Relaxed structures from a DFT study of interstitial H near the interface of amorphous HfO2 on amorphous InGa3Zn2O8

They can include metastable forms and reference structures, such as a clean host or a free molecule. Learned potentials proposed many of the starting structures, and made any amorphous part.

A periodic cell (Ga30HHf40In10O160Zn20, net moment 1 μB), relaxed in r2SCAN:
261
Lattice="11 0 0 0 11 0 0 0 25.96" pbc="T T T"
O 6.29 8.383 0.001
Ga 0.857 4.845 0.202
O 0.618 1.332 0.371
Ga 1.807 9.353 0.549
O 4.508 5.736 0.729
O 4.276 10.989 0.659
O 0.54 8.039 0.807
O 3.447 8.457 0.908
Zn 4.761 1.891 0.982
O 10.262 5.83 0.953
In 9.719 2.442 1.085
O 7.677 9.965 1.322
Zn 7.27 0.854 1.723
O 1.824 5.508 1.685
O 7.167 5.865 1.709
Zn 7.069 7.971 1.789
In 9.772 9.82 1.824
O 1.027 10.363 1.928
Ga 1.391 1.297 2.119
O 6.209 2.618 2.136
Zn 5.704 4.574 2.095
Ga 4.493 9.773 2.094
O 3.146 2.031 2.167
Ga 0.498 6.777 2.272
O 9.028 7.788 2.322
O 0.579 3.042 2.373
O 9.325 0.865 2.462
O 8.885 3.724 2.549
Ga 8.884 5.609 2.526
In 3.459 6.768 2.46
Zn 2.624 3.841 2.704
O 5.222 8.077 2.859
O 5.757 0.055 2.994
O 1.699 7.858 3.161
O 4.228 4.905 3.382
O 3.329 10.167 3.474
Zn 7.548 2.855 3.622
O 10.577 5.803 3.564
Zn 4.045 1.014 3.688
Ga 1.491 9.668 3.726
Ga 0.152 4.072 3.881
O 1.16 0.768 4.047
O 10.302 9.646 3.982
O 8.154 6.06 4.281
In 10.069 0.802 4.494
In 9.05 7.954 4.484
Ga 6.727 10.65 4.485
O 1.886 4.261 4.573
Ga 5.439 7.88 4.716
O 7.088 8.884 4.698
O 7.998 0.992 4.923
O 3.46 6.906 4.881
O 10.22 2.97 5.026
O 6.598 3.568 5.087
Ga 3.451 5.055 5.171
O 3.695 1.973 5.256
Ga 7.206 5.198 5.551
O 1.614 9.346 5.595
O 5.866 6.428 5.725
O 5.882 0.228 6.022
In 1.895 1.275 5.987
Zn 5.064 2.92 6.148
Ga 2.745 8.042 6.117
O 4.561 8.705 6.366
O 10.788 0.34 6.549
O 9.724 7.913 6.453
Zn 10.988 9.339 6.653
Ga 7.458 1.152 6.753
Ga 10.421 3.406 6.795
O 4.041 4.514 6.861
Ga 4.712 10.398 7.132
O 1.047 2.678 7.302
O 7.9 5.214 7.289
O 10.496 5.158 7.28
O 3.007 0.058 7.395
Zn 5.642 7.237 7.418
O 9.07 2.324 7.578
O 6.312 2.361 7.564
Ga 9.098 6.631 7.615
O 2.009 7.442 7.697
O 8.268 10.787 7.811
Ga 9.913 0.633 8.208
Zn 0.92 5.879 8.216
O 7.39 7.685 8.225
In 7.68 3.619 8.69
O 0.345 9.843 8.669
O 5.681 10.479 8.714
Ga 4.198 4.66 8.78
O 4.536 6.668 8.902
Ga 7.433 9.448 8.864
Ga 2.146 10.35 8.861
Zn 1.763 2.641 8.996
Zn 5.432 1.585 9.146
O 3.786 2.823 9.197
O 10.181 6.919 9.215
Ga 2.824 7.38 9.421
O 3.411 9.182 9.541
O 5.987 4.618 9.593
O 2.356 5.449 9.553
O 1.992 0.758 10.005
O 9.909 1.041 10.047
Ga 10.696 8.684 10.016
O 7.111 2.048 10.133
In 6.342 6.625 10.178
O 8.925 9.391 10.168
O 8.864 4.16 10.459
O 6.42 8.813 10.461
O 1.332 7.825 10.595
Ga 4.833 9.79 10.592
Ga 9.558 5.877 10.683
O 1.196 3.152 10.77
O 4.848 0.717 10.917
Ga 8.308 0.939 11.011
Zn 0.478 0.422 11.121
In 3.2 2.104 11.246
O 8.155 6.874 11.203
Ga 1.854 4.882 11.377
H 5.579 0.785 11.551
Zn 7.284 3.503 11.592
O 3.553 4.114 11.672
O 10.987 5.314 11.685
Ga 7.929 8.829 11.688
O 5.126 6.721 11.886
O 0.081 9.6 11.854
In 10.315 3.132 12.04
O 7.476 10.758 12.18
O 4.527 9.412 12.351
O 8.403 2.092 12.508
Ga 4.766 5.103 12.537
Ga 1.14 8.046 12.489
O 0.044 1.277 12.816
O 2.11 6.336 12.816
O 2.901 0.996 12.963
O 6.231 4.108 12.99
Zn 5.702 8.105 13.198
O 1.287 3.702 13.369
O 10.599 7.409 13.408
O 7.611 8.317 13.392
Zn 10.417 10.411 13.479
Zn 3.464 10.222 13.633
O 9.71 4.205 13.81
Hf 0.258 5.52 13.878
O 2.12 8.64 14.043
Hf 7.417 0.811 14.11
Hf 1.588 1.928 14.142
O 4.304 5.27 14.378
Zn 8.946 7.499 14.534
O 5.733 2.026 14.712
Hf 3.182 6.948 14.711
O 8.944 10.691 14.709
O 4.918 7.979 14.962
Hf 5.716 4.02 15.062
O 0.548 10.806 15.057
O 8.48 2.147 15.347
O 6.136 10.622 15.282
O 1.665 5.696 15.367
O 3.059 2.476 15.518
O 3.302 10.597 15.525
O 7.308 5.071 15.591
O 10.072 5.968 15.613
O 0.429 2.181 15.796
Hf 9.118 4.113 15.805
Hf 9.947 0.862 16.117
Hf 4.604 0.997 16.128
O 7.961 7.91 16.149
Hf 1.571 9.472 16.171
Hf 6.169 8.869 16.439
O 2.712 7.698 16.601
O 10.997 8.124 16.705
O 5.398 3.939 17.041
O 10.953 4.131 17.049
Hf 0.679 6.216 17.084
Hf 1.836 3.006 17.174
O 5.474 7.185 17.543
O 10.115 10.394 17.504
O 5.949 1.206 17.622
O 8.431 4.277 17.716
Hf 9.135 8.503 17.75
Hf 6.841 5.628 17.815
O 9.517 1.839 17.891
O 3.494 1.877 17.903
O 4.939 9.713 17.932
O 7.489 9.702 17.914
O 2.143 10.127 17.897
O 2.18 4.848 18.016
Hf 3.684 8.084 18.446
O 1.041 1.809 18.586
O 8.23 6.854 18.678
Hf 5.275 2.842 18.818
Hf 10.052 3.655 18.899
O 10.743 5.778 18.902
O 1.653 7.527 18.985
Hf 6.405 10.943 19.235
Hf 10.065 0.426 19.266
Hf 2.668 0.515 19.338
O 6.066 4.774 19.427
O 10.132 8.448 19.548
O 3.835 6.465 19.683
O 6.918 2.097 19.801
Hf 1.775 5.637 19.93
O 4.625 0.938 20.001
O 3.248 9.428 20.096
O 8.357 10.812 20.129
O 0.77 10.794 20.183
O 0.717 3.921 20.324
O 8.843 4.532 20.254
O 4.177 3.447 20.438
Hf 9.457 6.505 20.447
O 9.845 2.095 20.469
Hf 0.964 8.78 20.524
O 6.135 9.752 20.945
O 2.352 1.621 21.142
Hf 4.737 5.325 21.191
Hf 7.619 3.255 21.291
O 0.406 6.798 21.267
O 8.048 7.691 21.313
Hf 0.546 2.312 21.539
O 2.652 5.593 21.751
Hf 8.102 9.631 21.819
Hf 4.361 9.047 21.873
O 10.266 9.481 21.935
Hf 4.202 2.016 22.012
O 6.638 4.9 21.983
O 5.292 7.183 22.02
O 2.276 8.44 22.157
O 6.222 2.14 22.499
O 9.139 5.718 22.457
O 4.209 10.966 22.52
O 8.695 2.823 22.95
O 4.238 3.979 22.906
Hf 7.238 6.675 22.946
O 0.464 3.493 23.131
Hf 1.622 6.76 23.087
O 0.42 0.942 23.228
O 7.212 8.701 23.499
O 8.667 10.766 23.495
Hf 10.66 10.156 23.749
Hf 9.637 4.4 23.89
O 3.159 1.719 24.021
O 0.306 8.2 23.96
O 4.276 8.925 24.016
Hf 7.096 2.196 24.405
O 3.1 6.364 24.404
O 0.307 5.792 24.521
O 5.793 5.961 24.463
Hf 3.911 10.863 24.558
O 6.057 0.307 24.677
Hf 1.258 2.188 24.664
O 8.483 6.535 24.724
Hf 4.135 4.482 24.796
O 1.909 10.287 24.944
O 8.02 3.918 25.079
Hf 7.488 9.966 25.157
O 5.414 2.998 25.394
Hf 10.181 7.358 25.402
Hf 4.633 7.456 25.359
O 10.663 3.498 25.525
O 2.321 3.826 25.477
O 9.594 9.412 25.512
Zn 7.187 5.477 25.815
O 8.195 1.265 25.879

A periodic cell (Ga30HHf40In10O160Zn20, charge +1), relaxed in r2SCAN:
261
Lattice="11 0 0 0 11 0 0 0 25.96" pbc="T T T"
O 6.27 8.397 0.008
Ga 0.856 4.849 0.192
O 0.621 1.336 0.384
Ga 1.797 9.366 0.552
O 4.503 5.741 0.736
O 4.27 10.99 0.667
O 0.491 8.086 0.842
O 3.43 8.458 0.913
Zn 4.759 1.889 0.985
O 10.262 5.84 0.952
In 9.729 2.437 1.092
O 7.686 9.963 1.321
Zn 7.272 0.852 1.714
O 1.816 5.515 1.681
O 7.165 5.86 1.708
Zn 7.066 7.968 1.779
In 9.778 9.806 1.821
O 1.038 10.376 1.947
Ga 1.396 1.296 2.131
O 6.206 2.62 2.141
Zn 5.691 4.574 2.069
Ga 4.487 9.773 2.095
O 3.15 2.028 2.188
Ga 0.492 6.781 2.273
O 9.011 7.779 2.339
O 0.582 3.035 2.385
O 9.33 0.856 2.469
Ga 8.881 5.611 2.523
In 3.453 6.767 2.455
O 8.891 3.724 2.554
Zn 2.612 3.844 2.694
O 5.218 8.075 2.858
O 5.76 0.056 2.991
O 1.696 7.855 3.167
O 4.224 4.897 3.377
O 3.338 10.159 3.492
Zn 7.537 2.873 3.613
O 10.575 5.802 3.566
Zn 4.042 1.011 3.704
Ga 1.495 9.664 3.731
Ga 0.144 4.07 3.884
O 10.296 9.636 3.989
O 1.16 0.758 4.075
O 8.156 6.042 4.29
In 10.071 0.793 4.494
In 9.045 7.942 4.487
Ga 6.739 10.643 4.469
O 1.88 4.254 4.574
Ga 5.437 7.871 4.706
O 7.087 8.878 4.706
O 8.011 0.967 4.939
O 3.451 6.894 4.876
O 10.212 2.963 5.026
O 6.597 3.537 5.109
Ga 3.443 5.048 5.157
O 3.679 1.931 5.298
Ga 7.195 5.179 5.545
O 1.611 9.341 5.603
O 5.872 6.424 5.719
O 5.872 0.235 5.989
In 1.884 1.229 6.023
Ga 2.738 8.028 6.111
Zn 5.046 2.905 6.163
O 4.554 8.689 6.333
O 9.719 7.895 6.459
O 10.786 0.323 6.566
Zn 10.989 9.32 6.664
Ga 7.444 1.125 6.758
Ga 10.416 3.391 6.791
O 4.053 4.53 6.84
Ga 4.716 10.383 7.082
O 1.028 2.647 7.309
O 10.517 5.138 7.287
O 7.924 5.169 7.269
O 3.019 0.007 7.426
Zn 5.636 7.235 7.406
O 6.289 2.321 7.582
O 9.06 2.308 7.572
Ga 9.107 6.592 7.606
O 2.02 7.441 7.708
O 8.274 10.757 7.794
Ga 9.896 0.625 8.211
Zn 0.917 5.882 8.246
O 7.397 7.614 8.223
O 5.732 10.29 8.612
In 7.674 3.607 8.683
O 0.364 9.809 8.663
Ga 4.17 4.681 8.759
Ga 7.464 9.38 8.825
O 4.527 6.685 8.892
Ga 2.157 10.336 8.911
Zn 1.724 2.667 9.014
O 3.724 2.886 9.149
Zn 5.394 1.669 9.189
O 10.176 6.887 9.208
Ga 2.822 7.378 9.44
O 5.97 4.627 9.566
O 2.357 5.455 9.576
O 3.38 9.174 9.69
O 1.891 0.782 9.969
O 9.85 0.999 10.049
Ga 10.697 8.666 10
O 7.122 2.079 10.119
O 8.929 9.329 10.131
In 6.312 6.625 10.179
Ga 4.927 9.918 10.431
O 8.854 4.148 10.451
O 6.428 8.796 10.477
O 1.303 7.794 10.586
O 4.778 0.708 10.715
Ga 9.546 5.856 10.68
O 1.138 3.146 10.774
Ga 8.243 0.931 11.018
Zn 0.428 0.423 11.129
In 3.248 1.998 11.207
O 8.13 6.841 11.19
Ga 1.84 4.823 11.4
Zn 7.241 3.492 11.585
O 3.535 4.03 11.683
O 10.968 5.32 11.695
Ga 7.959 8.796 11.677
O 0.055 9.583 11.84
O 5.047 6.732 11.884
In 10.284 3.129 12.043
O 7.544 10.692 12.204
O 4.865 9.619 12.448
O 8.357 2.086 12.515
Ga 4.711 5.078 12.522
Ga 1.129 8.023 12.464
H 5.607 10.235 12.591
O 0 1.275 12.823
O 2.109 6.301 12.804
O 2.846 0.911 12.935
O 6.233 4.176 12.976
Zn 5.804 7.897 13.257
O 1.277 3.693 13.36
O 10.633 7.418 13.44
O 7.666 8.259 13.385
Zn 10.405 10.387 13.481
Zn 3.442 10.202 13.659
O 9.697 4.199 13.813
Hf 0.256 5.505 13.877
O 2.208 8.646 13.922
Hf 7.441 0.85 14.12
Hf 1.582 1.91 14.122
O 4.293 5.272 14.37
Zn 8.979 7.481 14.577
O 5.749 2.048 14.711
Hf 3.175 6.942 14.701
O 8.946 10.694 14.725
O 4.923 7.972 14.943
O 0.565 10.792 15.038
Hf 5.72 4.037 15.059
O 6.126 10.627 15.246
O 8.491 2.151 15.357
O 1.663 5.701 15.365
O 3.06 2.457 15.492
O 7.312 5.083 15.593
O 10.069 5.965 15.612
O 3.307 10.578 15.555
O 0.441 2.173 15.784
Hf 9.118 4.114 15.817
Hf 9.963 0.857 16.119
Hf 4.607 1.004 16.121
O 7.952 7.912 16.157
Hf 1.563 9.485 16.211
Hf 6.169 8.889 16.442
O 2.714 7.725 16.578
O 10.991 8.116 16.7
O 5.392 3.955 17.033
O 10.952 4.127 17.043
Hf 0.675 6.211 17.09
Hf 1.842 3.006 17.161
O 5.473 7.198 17.534
O 10.155 10.391 17.501
O 5.95 1.218 17.611
O 8.43 4.282 17.722
Hf 6.845 5.642 17.814
Hf 9.136 8.511 17.752
O 9.523 1.835 17.888
O 3.498 1.882 17.892
O 4.943 9.723 17.931
O 7.499 9.728 17.894
O 2.124 10.134 17.921
O 2.179 4.849 18.009
Hf 3.688 8.085 18.446
O 1.05 1.82 18.58
O 8.232 6.865 18.682
Hf 5.278 2.854 18.812
Hf 10.057 3.655 18.904
O 10.742 5.776 18.902
O 1.656 7.527 18.973
Hf 6.408 10.956 19.232
Hf 10.067 0.426 19.268
Hf 2.672 0.533 19.346
O 6.07 4.782 19.422
O 10.136 8.456 19.545
O 3.839 6.467 19.676
O 6.92 2.104 19.796
Hf 1.778 5.637 19.929
O 4.629 0.948 19.996
O 3.253 9.431 20.092
O 8.357 10.815 20.125
O 0.772 10.808 20.194
O 0.721 3.921 20.327
O 8.852 4.536 20.264
O 4.182 3.453 20.435
O 9.853 2.095 20.463
Hf 9.459 6.511 20.454
Hf 0.969 8.787 20.518
O 6.133 9.758 20.933
O 2.359 1.627 21.144
Hf 4.74 5.332 21.189
Hf 7.617 3.262 21.291
O 0.409 6.803 21.263
O 8.049 7.695 21.318
Hf 0.549 2.307 21.54
O 2.656 5.602 21.749
Hf 8.096 9.637 21.817
Hf 4.364 9.055 21.872
O 10.263 9.48 21.935
Hf 4.209 2.024 22.014
O 6.639 4.908 21.983
O 5.289 7.189 22.018
O 2.277 8.447 22.151
O 6.225 2.147 22.503
O 9.139 5.729 22.475
O 4.219 10.973 22.523
O 8.705 2.816 22.939
O 4.239 3.983 22.905
Hf 7.232 6.684 22.95
O 0.475 3.489 23.133
Hf 1.624 6.77 23.083
O 0.42 0.944 23.231
O 7.181 8.717 23.488
O 8.659 10.77 23.493
Hf 10.655 10.16 23.745
Hf 9.652 4.385 23.873
O 3.165 1.725 24.024
O 0.322 8.21 23.971
O 4.264 8.929 24.017
Hf 7.099 2.206 24.408
O 3.091 6.363 24.409
O 0.304 5.796 24.518
O 5.783 5.969 24.466
Hf 3.916 10.868 24.561
O 6.059 0.318 24.693
Hf 1.263 2.182 24.671
O 8.459 6.6 24.738
Hf 4.132 4.484 24.794
O 8.018 3.943 25.05
O 1.909 10.305 24.954
Hf 7.484 9.961 25.151
O 5.416 3.007 25.406
Hf 10.179 7.362 25.397
Hf 4.622 7.461 25.357
O 10.663 3.499 25.528
O 2.321 3.825 25.484
O 9.588 9.422 25.505
Zn 7.193 5.493 25.808
O 8.199 1.29 25.89

A periodic cell (Ga30HHf40In10O160Zn20, charge +1), relaxed in r2SCAN:
261
Lattice="11 0 0 0 11 0 0 0 25.96" pbc="T T T"
O 6.285 8.382 0
Ga 0.862 4.836 0.195
O 0.63 1.329 0.376
Ga 1.808 9.358 0.549
O 4.516 5.734 0.727
O 4.279 10.987 0.66
O 0.505 8.078 0.835
O 10.274 5.83 0.947
O 3.444 8.454 0.905
Zn 4.771 1.885 0.986
In 9.736 2.432 1.089
O 7.695 9.957 1.314
Zn 7.285 0.848 1.714
O 1.833 5.514 1.671
O 7.178 5.861 1.705
Zn 7.079 7.968 1.779
In 9.789 9.803 1.817
O 1.05 10.373 1.939
Ga 1.409 1.297 2.123
O 6.219 2.619 2.14
Zn 5.711 4.571 2.069
Ga 4.5 9.774 2.091
O 3.162 2.03 2.178
Ga 0.51 6.779 2.268
O 9.026 7.777 2.334
O 0.595 3.04 2.368
In 3.469 6.77 2.449
O 9.34 0.852 2.463
O 8.898 3.725 2.543
Ga 8.895 5.613 2.524
Zn 2.634 3.845 2.689
O 5.235 8.08 2.848
O 5.774 0.057 2.984
O 1.714 7.855 3.159
O 4.243 4.907 3.368
O 3.35 10.165 3.484
Zn 7.555 2.875 3.617
O 10.59 5.805 3.557
Zn 4.062 1.014 3.699
Ga 1.507 9.664 3.724
Ga 0.164 4.074 3.87
O 10.312 9.637 3.98
O 1.172 0.766 4.061
O 8.179 6.046 4.29
In 10.086 0.792 4.492
In 9.065 7.947 4.489
Ga 6.752 10.65 4.468
O 1.897 4.279 4.554
Ga 5.455 7.878 4.699
O 7.105 8.885 4.693
O 8.026 0.975 4.93
O 3.485 6.916 4.869
O 10.22 2.971 5.004
O 6.622 3.545 5.114
Ga 3.464 5.063 5.143
O 3.691 1.969 5.268
Ga 7.218 5.188 5.552
O 1.626 9.347 5.592
O 5.903 6.439 5.715
O 5.881 0.251 5.98
In 1.91 1.235 6.004
Ga 2.771 8.053 6.106
Zn 5.063 2.907 6.165
O 4.585 8.708 6.336
O 9.734 7.912 6.464
O 10.815 0.326 6.561
Ga 7.457 1.137 6.75
Zn 0.023 9.321 6.686
Ga 10.423 3.417 6.765
O 4.085 4.549 6.814
Ga 4.753 10.394 7.111
O 1.041 2.674 7.258
O 7.939 5.194 7.281
O 10.535 5.163 7.258
O 3.045 0.026 7.397
Zn 5.663 7.26 7.396
O 6.308 2.333 7.584
O 9.081 2.332 7.558
Ga 9.124 6.614 7.615
O 2.046 7.47 7.698
O 8.298 10.779 7.786
Ga 9.916 0.65 8.189
Zn 0.942 5.913 8.204
O 7.402 7.656 8.242
O 5.766 10.399 8.639
In 7.688 3.613 8.688
Ga 4.223 4.705 8.726
O 0.416 9.797 8.672
O 4.551 6.69 8.87
Ga 7.455 9.433 8.854
Ga 2.207 10.357 8.896
Zn 1.719 2.704 8.96
O 3.743 2.918 9.086
Zn 5.479 1.545 9.174
O 10.213 6.881 9.213
Ga 2.859 7.42 9.434
O 2.369 5.497 9.542
O 6.005 4.647 9.561
O 3.449 9.203 9.631
O 1.918 0.813 9.939
O 9.92 1.014 10.024
Ga 10.732 8.652 10.001
O 7.177 2.055 10.113
In 6.349 6.662 10.149
O 8.961 9.327 10.114
O 8.896 4.139 10.448
O 6.436 8.85 10.505
O 1.352 7.802 10.627
O 1.202 3.188 10.747
Ga 9.574 5.847 10.687
Ga 4.889 9.936 10.658
O 4.763 0.764 10.752
Ga 8.325 0.93 11.003
Zn 0.475 0.363 11.086
In 3.264 2.149 11.079
O 8.166 6.85 11.18
Ga 1.863 4.911 11.329
Zn 7.31 3.476 11.59
O 3.536 4.124 11.681
O 0.006 5.302 11.698
Ga 7.991 8.8 11.677
O 5.084 6.741 11.837
O 0.058 9.558 11.857
In 10.365 3.093 12.056
O 7.721 10.677 12.209
O 4.614 9.566 12.447
O 8.419 2.074 12.513
Ga 4.777 5.11 12.502
Ga 1.131 8.033 12.52
H 3.705 0.353 12.662
O 0.089 1.212 12.787
O 3.014 1.013 12.867
O 2.111 6.302 12.851
O 6.252 4.137 12.955
Zn 5.751 8.057 13.13
O 1.248 3.579 13.414
O 10.608 7.362 13.431
O 7.635 8.246 13.38
Zn 10.344 10.391 13.454
O 9.688 4.185 13.795
Hf 0.262 5.456 13.877
Hf 7.424 0.791 14.077
O 2.095 8.576 14.111
Zn 3.851 9.727 14.119
Hf 1.61 1.798 14.171
O 4.353 5.29 14.358
Zn 8.945 7.436 14.546
O 5.757 2.02 14.682
Hf 3.132 6.857 14.741
O 8.913 10.654 14.75
O 4.842 8.062 14.901
Hf 5.745 4.011 15.03
O 0.528 10.779 15.02
O 6.065 10.596 15.249
O 8.482 2.12 15.328
O 1.666 5.595 15.389
O 3.07 2.484 15.488
O 7.326 5.061 15.577
O 10.082 5.92 15.611
O 3.207 10.693 15.584
O 0.449 2.14 15.777
Hf 9.118 4.078 15.801
Hf 9.944 0.835 16.113
Hf 4.612 1.045 16.124
O 7.953 7.865 16.161
Hf 1.478 9.441 16.211
Hf 6.189 8.864 16.461
O 2.67 7.673 16.606
O 10.963 8.067 16.705
O 5.401 3.901 17.003
O 10.947 4.083 17.052
Hf 0.665 6.165 17.096
Hf 1.841 2.993 17.159
O 5.458 7.163 17.47
O 10.204 10.357 17.482
O 5.955 1.196 17.611
O 8.426 4.256 17.709
Hf 6.848 5.622 17.79
Hf 9.137 8.48 17.755
O 9.508 1.799 17.882
O 3.5 1.871 17.888
O 7.519 9.726 17.869
O 2.152 10.054 17.923
O 2.173 4.826 18.019
O 4.965 9.679 17.955
Hf 3.661 8.079 18.442
O 1.053 1.772 18.556
O 8.219 6.844 18.68
Hf 5.282 2.838 18.809
Hf 10.043 3.624 18.903
O 10.729 5.75 18.899
O 1.64 7.504 18.996
Hf 6.408 10.939 19.235
Hf 10.075 0.394 19.258
Hf 2.672 0.495 19.328
O 6.055 4.773 19.392
O 10.128 8.436 19.547
O 3.836 6.458 19.665
O 6.921 2.087 19.797
Hf 1.771 5.617 19.936
O 4.631 0.926 19.984
O 3.252 9.413 20.102
O 8.362 10.789 20.115
O 0.777 10.782 20.187
O 0.715 3.894 20.313
O 8.842 4.511 20.256
O 4.187 3.436 20.431
O 9.86 2.062 20.454
Hf 9.453 6.484 20.455
Hf 0.964 8.765 20.531
O 6.14 9.744 20.936
O 2.362 1.606 21.127
Hf 4.738 5.32 21.177
Hf 7.613 3.24 21.298
O 0.4 6.775 21.27
O 8.05 7.677 21.313
Hf 0.553 2.283 21.534
O 2.658 5.584 21.745
Hf 8.103 9.618 21.815
Hf 4.367 9.04 21.872
O 10.272 9.46 21.933
Hf 4.205 2.009 22.01
O 6.636 4.893 21.964
O 5.29 7.173 22.013
O 2.277 8.425 22.154
O 6.224 2.132 22.502
O 9.131 5.703 22.464
O 4.222 10.96 22.518
O 8.707 2.799 22.94
O 4.242 3.971 22.9
Hf 7.232 6.667 22.946
O 0.475 3.474 23.122
Hf 1.626 6.749 23.087
O 0.427 0.928 23.226
O 7.192 8.698 23.485
O 8.669 10.753 23.488
Hf 10.665 10.144 23.746
Hf 9.654 4.374 23.873
O 3.167 1.714 24.014
O 0.328 8.194 23.969
O 4.271 8.919 24.014
Hf 7.101 2.192 24.409
O 3.101 6.352 24.404
O 0.307 5.781 24.514
O 5.793 5.955 24.459
Hf 3.921 10.857 24.557
O 6.067 0.303 24.686
Hf 1.266 2.174 24.663
O 8.472 6.578 24.727
Hf 4.139 4.473 24.789
O 1.915 10.292 24.946
O 8.019 3.931 25.047
Hf 7.493 9.949 25.148
O 5.42 2.994 25.4
Hf 10.186 7.349 25.398
Hf 4.633 7.45 25.355
O 10.668 3.488 25.521
O 2.326 3.815 25.475
O 9.597 9.41 25.502
Zn 7.201 5.485 25.808
O 8.206 1.28 25.885
